Relaxed surfaces of IrCu7 (Fm-3m)

Miller indices refer to the conventional cell with roughly a = 7.2 Å. A slab's termination, or an adsorbate's site, needn't be the most stable one. Unless it was free, the lattice is the bulk crystal's, which may come from another functional.

A (111) slab (14 Cu and 2 Ir atoms), relaxed in RPBE with the first 8 atoms held:
16
Lattice="5.2429 0 0 -2.6214 4.5404 0 0 0 20.7412" pbc="T T F"
Cu 1.323 0.764 5.941
Cu 3.92 0.764 5.941
Cu 2.621 3.013 5.941
Cu 0 3.027 5.954
Ir 0 0 8.05
Cu 2.621 0 8.05
Cu -1.311 2.27 8.05
Cu 1.311 2.27 8.05
Cu 0 1.506 10.176
Cu 2.621 1.513 10.204
Cu -1.318 3.788 10.176
Cu 1.318 3.788 10.176
Ir 0 3.027 12.234
Cu 1.303 0.752 12.343
Cu 3.94 0.752 12.343
Cu 2.621 3.036 12.343

A (111) slab with C added as an adsorbate (1 C, 14 Cu and 2 Ir atoms), relaxed in RPBE with the first 8 atoms held:
17
Lattice="5.2429 0 0 -2.6214 4.5404 0 0 0 20.7412" pbc="T T F"
Cu 1.323 0.764 5.941
Cu 3.92 0.764 5.941
Cu 2.621 3.013 5.941
Cu 0 3.027 5.954
Ir 0 0 8.05
Cu 2.621 0 8.05
Cu -1.311 2.27 8.05
Cu 1.311 2.27 8.05
Cu -0.015 1.493 10.163
Cu -1.311 3.784 10.164
Cu 1.321 3.807 10.163
Cu 2.586 1.534 10.266
Cu 3.988 0.725 12.265
Ir 0.064 2.99 12.274
Cu 1.323 0.778 12.491
Cu 2.609 3.006 12.491
C -1.055 3.636 13.497

A (111) slab with C added as an adsorbate (1 C, 14 Cu and 2 Ir atoms), relaxed in RPBE with the first 8 atoms held:
17
Lattice="5.2429 0 0 -2.6214 4.5404 0 0 0 20.7412" pbc="T T F"
Cu 1.323 0.764 5.941
Cu 3.92 0.764 5.941
Cu 2.621 3.013 5.941
Cu 0 3.027 5.954
Ir 0 0 8.05
Cu 2.621 0 8.05
Cu -1.311 2.27 8.05
Cu 1.311 2.27 8.05
Cu -0.032 1.499 10.161
Cu 2.604 1.504 10.22
Cu -1.339 3.763 10.161
Cu 1.329 3.794 10.204
Cu 1.193 0.688 12.246
Ir -0.142 2.945 12.293
Cu 3.761 0.623 12.499
Cu 2.42 2.946 12.499
C -1.258 2.301 13.524

A (111) slab with C added as an adsorbate (1 C, 14 Cu and 2 Ir atoms), relaxed in RPBE with the first 8 atoms held:
17
Lattice="5.2429 0 0 -2.6214 4.5404 0 0 0 20.7412" pbc="T T F"
Cu 1.323 0.764 5.941
Cu 3.92 0.764 5.941
Cu 2.621 3.013 5.941
Cu 0 3.027 5.954
Ir 0 0 8.05
Cu 2.621 0 8.05
Cu -1.311 2.27 8.05
Cu 1.311 2.27 8.05
Cu 0 1.507 10.181
Cu 2.621 1.513 10.16
Cu -1.317 3.787 10.181
Cu 1.317 3.787 10.181
Cu 1.313 0.758 12.264
Cu 3.929 0.758 12.264
Cu 2.621 3.024 12.264
Ir 0 3.027 12.471
C 0 3.027 14.185
